Relaxed surfaces of ReNi3Te8 (P-3m1)

Miller indices refer to the conventional cell with roughly a = 7.7 Å, c = 5.3 Å. A slab's termination, or an adsorbate's site, needn't be the most stable one. Unless it was free, the lattice is the bulk crystal's, which may come from another functional.

A (0001) slab (12 Ni, 4 Re and 32 Te atoms), relaxed in RPBE:
48
Lattice="7.7692 0 0 0 13.3848 0 0 0 23.0306" pbc="T T F"
Te 1.991 1.081 7.231
Te 5.779 1.081 7.231
Te 3.885 4.341 7.232
Te 1.894 7.773 7.231
Te 5.875 7.773 7.231
Te 0 11.033 7.232
Te 0 4.4 7.324
Te 3.885 11.092 7.324
Re 3.885 6.636 8.533
Re 0 13.329 8.533
Ni 1.944 3.289 8.663
Ni 5.825 3.289 8.663
Ni 0 6.636 8.665
Ni 1.94 9.981 8.663
Ni 5.829 9.981 8.663
Ni 3.885 13.329 8.665
Te 3.885 2.178 9.907
Te 0 8.87 9.907
Te 0 2.185 10.103
Te 1.942 5.526 10.108
Te 5.827 5.526 10.108
Te 3.885 8.878 10.103
Te 1.943 12.218 10.108
Te 5.826 12.218 10.108
Te 1.943 1.069 12.922
Te 5.826 1.069 12.922
Te 3.885 4.409 12.927
Te 1.942 7.761 12.922
Te 5.827 7.761 12.922
Te 0 11.102 12.927
Te 0 4.417 13.123
Te 3.885 11.109 13.123
Ni 1.94 3.305 14.368
Ni 5.829 3.305 14.368
Ni 0 6.651 14.366
Ni 1.944 9.998 14.368
Ni 5.825 9.998 14.368
Ni 3.885 13.343 14.366
Re 3.885 6.651 14.497
Re 0 13.343 14.497
Te 3.885 2.194 15.706
Te 0 8.887 15.706
Te 0 2.254 15.798
Te 1.894 5.513 15.8
Te 5.875 5.513 15.8
Te 3.885 8.946 15.798
Te 1.991 12.206 15.8
Te 5.779 12.206 15.8

A (0001) slab with H added as an adsorbate (1 H, 12 Ni, 4 Re and 32 Te atoms), relaxed in RPBE with the first 24 atoms held:
49
Lattice="7.7692 0 0 0 13.3848 0 0 0 23.0306" pbc="T T F"
Te 1.991 1.081 5.981
Te 5.779 1.081 5.981
Te 3.885 4.341 5.982
Te 1.894 7.773 5.981
Te 5.875 7.773 5.981
Te 0 11.033 5.982
Te 0 4.4 6.074
Te 3.885 11.092 6.074
Re 3.885 6.636 7.283
Re 0 13.329 7.283
Ni 1.944 3.289 7.413
Ni 5.825 3.289 7.413
Ni 0 6.636 7.415
Ni 1.94 9.981 7.413
Ni 5.829 9.981 7.413
Ni 3.885 13.329 7.415
Te 3.885 2.178 8.657
Te 0 8.87 8.657
Te 0 2.185 8.853
Te 1.942 5.526 8.858
Te 5.827 5.526 8.858
Te 3.885 8.878 8.853
Te 1.943 12.218 8.858
Te 5.826 12.218 8.858
Te 1.892 7.663 11.614
Te 5.877 7.663 11.614
Te 3.885 4.512 11.823
Te 1.89 0.962 11.923
Te 5.879 0.962 11.923
Te 0 4.332 11.891
Te 3.885 11.02 11.994
Te 0 10.863 12.157
Ni 0 6.559 13.09
Ni 1.963 3.291 13.151
Ni 5.806 3.291 13.151
Re 3.885 7.019 13.196
Ni 3.885 13.24 13.24
Ni 2.116 9.706 13.328
Ni 5.653 9.706 13.328
Re 0 13.174 13.678
Te 3.885 2.136 14.495
Te 1.976 5.529 14.5
Te 5.794 5.529 14.5
Te 0 2.309 14.597
Te 0 8.68 14.553
Te 2.129 12.01 14.689
Te 5.641 12.01 14.689
Te 3.885 8.818 15.044
H 0 13.216 15.338

A (0001) slab (12 Ni, 4 Re and 32 Te atoms), relaxed in RPBE with the first 24 atoms held:
48
Lattice="7.7692 0 0 0 13.3848 0 0 0 23.0306" pbc="T T F"
Te 1.991 1.081 5.981
Te 5.779 1.081 5.981
Te 3.885 4.341 5.982
Te 1.894 7.773 5.981
Te 5.875 7.773 5.981
Te 0 11.033 5.982
Te 0 4.4 6.074
Te 3.885 11.092 6.074
Re 3.885 6.636 7.283
Re 0 13.329 7.283
Ni 1.944 3.289 7.413
Ni 5.825 3.289 7.413
Ni 0 6.636 7.415
Ni 1.94 9.981 7.413
Ni 5.829 9.981 7.413
Ni 3.885 13.329 7.415
Te 3.885 2.178 8.657
Te 0 8.87 8.657
Te 0 2.185 8.853
Te 1.942 5.526 8.858
Te 5.827 5.526 8.858
Te 3.885 8.878 8.853
Te 1.943 12.218 8.858
Te 5.826 12.218 8.858
Te 1.927 1.019 11.738
Te 5.842 1.019 11.738
Te 1.911 7.682 11.664
Te 5.859 7.682 11.664
Te 3.885 4.48 11.804
Te 0 4.344 11.882
Te 0 10.888 11.883
Te 3.885 11.03 11.966
Ni 1.957 3.27 13.121
Ni 5.813 3.27 13.121
Ni 0 6.574 13.1
Ni 3.885 13.288 13.156
Re 3.885 6.913 13.271
Ni 2.044 9.795 13.278
Ni 5.726 9.795 13.278
Re 0 13.148 13.285
Te 3.885 2.127 14.468
Te 0 2.152 14.515
Te 1.933 5.487 14.508
Te 5.836 5.487 14.508
Te 0 8.741 14.544
Te 2.021 12.12 14.595
Te 5.748 12.12 14.595
Te 3.885 8.903 14.917

A (0001) slab with S added as an adsorbate (12 Ni, 4 Re, 1 S and 32 Te atoms), relaxed in RPBE with the first 24 atoms held:
49
Lattice="7.7692 0 0 0 13.3848 0 0 0 23.0306" pbc="T T F"
Te 1.991 1.081 5.981
Te 5.779 1.081 5.981
Te 3.885 4.341 5.982
Te 1.894 7.773 5.981
Te 5.875 7.773 5.981
Te 0 11.033 5.982
Te 0 4.4 6.074
Te 3.885 11.092 6.074
Re 3.885 6.636 7.283
Re 0 13.329 7.283
Ni 1.944 3.289 7.413
Ni 5.825 3.289 7.413
Ni 0 6.636 7.415
Ni 1.94 9.981 7.413
Ni 5.829 9.981 7.413
Ni 3.885 13.329 7.415
Te 3.885 2.178 8.657
Te 0 8.87 8.657
Te 0 2.185 8.853
Te 1.942 5.526 8.858
Te 5.827 5.526 8.858
Te 3.885 8.878 8.853
Te 1.943 12.218 8.858
Te 5.826 12.218 8.858
Te 7.719 11.162 11.473
Te 1.767 1.184 11.805
Te 5.704 1.223 11.873
Te 7.571 4.674 12.078
Te 3.79 11.312 12.076
Te 3.703 4.796 12.173
Te 1.731 8.009 12.328
Te 5.6 8.035 12.317
Ni 1.725 3.405 13.211
Re 7.633 13.095 13.196
Ni 3.741 0.169 13.288
Ni 5.667 3.478 13.311
Ni 5.953 10.476 13.251
Ni 1.698 10.439 13.404
Ni 7.527 6.789 13.539
Re 3.6 6.989 13.992
Te 7.601 2.219 14.517
Te 3.694 2.372 14.594
Te 1.539 5.425 14.839
Te 7.618 9.131 14.769
Te 3.771 9.537 14.841
Te 5.637 12.524 14.803
Te 1.848 12.599 14.83
Te 5.68 5.58 14.94
S 2.683 7.625 16.11

A (0001) slab with S added as an adsorbate (12 Ni, 4 Re, 1 S and 32 Te atoms), relaxed in RPBE with the first 24 atoms held:
49
Lattice="7.7692 0 0 0 13.3848 0 0 0 23.0306" pbc="T T F"
Te 1.991 1.081 5.981
Te 5.779 1.081 5.981
Te 3.885 4.341 5.982
Te 1.894 7.773 5.981
Te 5.875 7.773 5.981
Te 0 11.033 5.982
Te 0 4.4 6.074
Te 3.885 11.092 6.074
Re 3.885 6.636 7.283
Re 0 13.329 7.283
Ni 1.944 3.289 7.413
Ni 5.825 3.289 7.413
Ni 0 6.636 7.415
Ni 1.94 9.981 7.413
Ni 5.829 9.981 7.413
Ni 3.885 13.329 7.415
Te 3.885 2.178 8.657
Te 0 8.87 8.657
Te 0 2.185 8.853
Te 1.942 5.526 8.858
Te 5.827 5.526 8.858
Te 3.885 8.878 8.853
Te 1.943 12.218 8.858
Te 5.826 12.218 8.858
Te 2.075 7.74 11.498
Te 3.919 4.626 11.803
Te 6.045 8.092 11.948
Te 5.94 1.145 12.022
Te 2.018 1.176 12.007
Te 0.114 4.513 12.049
Te 0.512 11.08 12.088
Te 4.108 11.243 12.261
Ni 5.845 3.475 13.106
Ni 0.156 6.799 13.212
Re 3.915 7.014 13.209
Ni 2.356 9.618 13.177
Ni 2.073 3.437 13.326
Ni 3.929 0.103 13.489
Ni 6.183 10.313 13.497
Re 0.07 13.252 13.506
Te 5.921 5.621 14.487
Te 4.085 2.421 14.6
Te 2.052 5.694 14.662
Te 0.316 8.945 14.676
Te 4.198 9.096 14.836
Te 0.33 2.201 14.892
Te 5.825 12.449 14.966
Te 2.048 12.528 15.149
S 1.705 1.032 16.704

A (0001) slab with S added as an adsorbate (12 Ni, 4 Re, 1 S and 32 Te atoms), relaxed in RPBE with the first 24 atoms held:
49
Lattice="7.7692 0 0 0 13.3848 0 0 0 23.0306" pbc="T T F"
Te 1.991 1.081 5.981
Te 5.779 1.081 5.981
Te 3.885 4.341 5.982
Te 1.894 7.773 5.981
Te 5.875 7.773 5.981
Te 0 11.033 5.982
Te 0 4.4 6.074
Te 3.885 11.092 6.074
Re 3.885 6.636 7.283
Re 0 13.329 7.283
Ni 1.944 3.289 7.413
Ni 5.825 3.289 7.413
Ni 0 6.636 7.415
Ni 1.94 9.981 7.413
Ni 5.829 9.981 7.413
Ni 3.885 13.329 7.415
Te 3.885 2.178 8.657
Te 0 8.87 8.657
Te 0 2.185 8.853
Te 1.942 5.526 8.858
Te 5.827 5.526 8.858
Te 3.885 8.878 8.853
Te 1.943 12.218 8.858
Te 5.826 12.218 8.858
Te 1.903 7.664 11.682
Te 5.866 7.664 11.682
Te 1.811 0.947 11.944
Te 5.959 0.947 11.944
Te 0 4.318 11.905
Te 3.885 4.468 11.911
Te 3.885 10.998 12.039
Te 0 10.829 12.307
Ni 0 6.552 13.106
Ni 3.885 13.31 13.125
Ni 1.931 3.265 13.2
Ni 5.838 3.265 13.2
Re 3.885 6.977 13.29
Ni 2.149 9.628 13.428
Ni 5.62 9.628 13.428
Re 0 13.102 13.712
Te 3.885 2.102 14.478
Te 1.93 5.507 14.537
Te 5.84 5.507 14.537
Te 0 2.237 14.693
Te 0 8.632 14.659
Te 2.236 11.965 14.689
Te 5.533 11.965 14.689
Te 3.885 8.725 15.174
S 0 12.261 16

A (0001) slab with S added as an adsorbate (12 Ni, 4 Re, 1 S and 32 Te atoms), relaxed in RPBE with the first 24 atoms held:
49
Lattice="7.7692 0 0 0 13.3848 0 0 0 23.0306" pbc="T T F"
Te 1.991 1.081 5.981
Te 5.779 1.081 5.981
Te 3.885 4.341 5.982
Te 1.894 7.773 5.981
Te 5.875 7.773 5.981
Te 0 11.033 5.982
Te 0 4.4 6.074
Te 3.885 11.092 6.074
Re 3.885 6.636 7.283
Re 0 13.329 7.283
Ni 1.944 3.289 7.413
Ni 5.825 3.289 7.413
Ni 0 6.636 7.415
Ni 1.94 9.981 7.413
Ni 5.829 9.981 7.413
Ni 3.885 13.329 7.415
Te 3.885 2.178 8.657
Te 0 8.87 8.657
Te 0 2.185 8.853
Te 1.942 5.526 8.858
Te 5.827 5.526 8.858
Te 3.885 8.878 8.853
Te 1.943 12.218 8.858
Te 5.826 12.218 8.858
Te 1.969 1.111 11.747
Te 5.8 1.111 11.747
Te 3.885 4.322 11.686
Te 1.972 7.773 11.771
Te 5.798 7.773 11.771
Te 0 11.197 11.764
Te 3.885 11.16 11.889
Te 0 4.436 11.974
Ni 1.924 10.035 13.138
Ni 5.846 10.035 13.138
Ni 1.942 3.318 13.228
Ni 5.827 3.318 13.228
Re 3.885 6.419 13.249
Ni 0 6.684 13.201
Ni 3.885 13.362 13.169
Re 0 0.128 13.286
Te 0 8.94 14.484
Te 3.885 8.859 14.504
Te 3.885 2.171 14.554
Te 1.97 12.206 14.565
Te 5.799 12.206 14.565
Te 0 2.294 14.716
Te 1.869 5.527 14.651
Te 5.9 5.527 14.651
S 3.885 9.044 16.795

A (0001) slab (12 Ni, 4 Re and 32 Te atoms), relaxed in RPBE with the first 24 atoms held:
48
Lattice="7.7692 0 0 0 13.3848 0 0 0 23.0306" pbc="T T F"
Te 1.991 1.081 5.981
Te 5.779 1.081 5.981
Te 3.885 4.341 5.982
Te 1.894 7.773 5.981
Te 5.875 7.773 5.981
Te 0 11.033 5.982
Te 0 4.4 6.074
Te 3.885 11.092 6.074
Re 3.885 6.636 7.283
Re 0 13.329 7.283
Ni 1.944 3.289 7.413
Ni 5.825 3.289 7.413
Ni 0 6.636 7.415
Ni 1.94 9.981 7.413
Ni 5.829 9.981 7.413
Ni 3.885 13.329 7.415
Te 3.885 2.178 8.657
Te 0 8.87 8.657
Te 0 2.185 8.853
Te 1.942 5.526 8.858
Te 5.827 5.526 8.858
Te 3.885 8.878 8.853
Te 1.943 12.218 8.858
Te 5.826 12.218 8.858
Te 1.905 7.638 11.647
Te 0.237 10.954 11.723
Te 1.896 1.028 11.823
Te 5.828 0.992 11.758
Te 3.895 4.464 11.818
Te 5.86 7.903 11.816
Te 7.757 4.403 11.917
Te 3.986 11.079 11.998
Ni 5.832 3.241 13.137
Ni 7.737 6.624 13.147
Ni 1.936 3.296 13.153
Ni 2.177 9.728 13.234
Ni 3.858 13.316 13.22
Re 3.848 6.861 13.265
Ni 6.036 10.199 13.298
Re 7.708 13.044 13.283
Te 0.031 2.113 14.499
Te 3.88 2.169 14.502
Te 5.82 5.458 14.504
Te 1.896 5.529 14.579
Te 0.105 8.808 14.562
Te 2.001 12.026 14.589
Te 4.154 8.968 14.764
Te 5.726 12.33 14.793

A (0001) slab with H added as an adsorbate (1 H, 12 Ni, 4 Re and 32 Te atoms), relaxed in RPBE with the first 24 atoms held:
49
Lattice="7.7692 0 0 0 13.3848 0 0 0 23.0306" pbc="T T F"
Te 1.991 1.081 5.981
Te 5.779 1.081 5.981
Te 3.885 4.341 5.982
Te 1.894 7.773 5.981
Te 5.875 7.773 5.981
Te 0 11.033 5.982
Te 0 4.4 6.074
Te 3.885 11.092 6.074
Re 3.885 6.636 7.283
Re 0 13.329 7.283
Ni 1.944 3.289 7.413
Ni 5.825 3.289 7.413
Ni 0 6.636 7.415
Ni 1.94 9.981 7.413
Ni 5.829 9.981 7.413
Ni 3.885 13.329 7.415
Te 3.885 2.178 8.657
Te 0 8.87 8.657
Te 0 2.185 8.853
Te 1.942 5.526 8.858
Te 5.827 5.526 8.858
Te 3.885 8.878 8.853
Te 1.943 12.218 8.858
Te 5.826 12.218 8.858
Te 3.894 4.526 11.437
Te 1.979 7.893 11.81
Te 5.809 7.893 11.81
Te 1.958 1.341 12.024
Te 5.83 1.341 12.025
Te 0.01 4.656 11.999
Te 3.893 11.343 11.953
Te 0.008 11.408 11.955
Ni 5.714 3.713 13.249
Re 3.894 6.428 13.192
Ni 1.981 10.149 13.175
Ni 5.804 10.149 13.175
Ni 3.894 0.128 13.291
Ni 2.077 3.715 13.25
Ni 0.009 6.861 13.27
Re 0.01 0.276 13.679
Te 3.893 8.941 14.465
Te 0.008 9.097 14.541
Te 3.895 2.416 14.593
Te 0.011 2.722 14.628
Te 2.073 12.28 14.686
Te 5.714 12.28 14.686
Te 1.898 5.825 14.774
Te 5.89 5.823 14.772
H 0.008 0.332 15.34
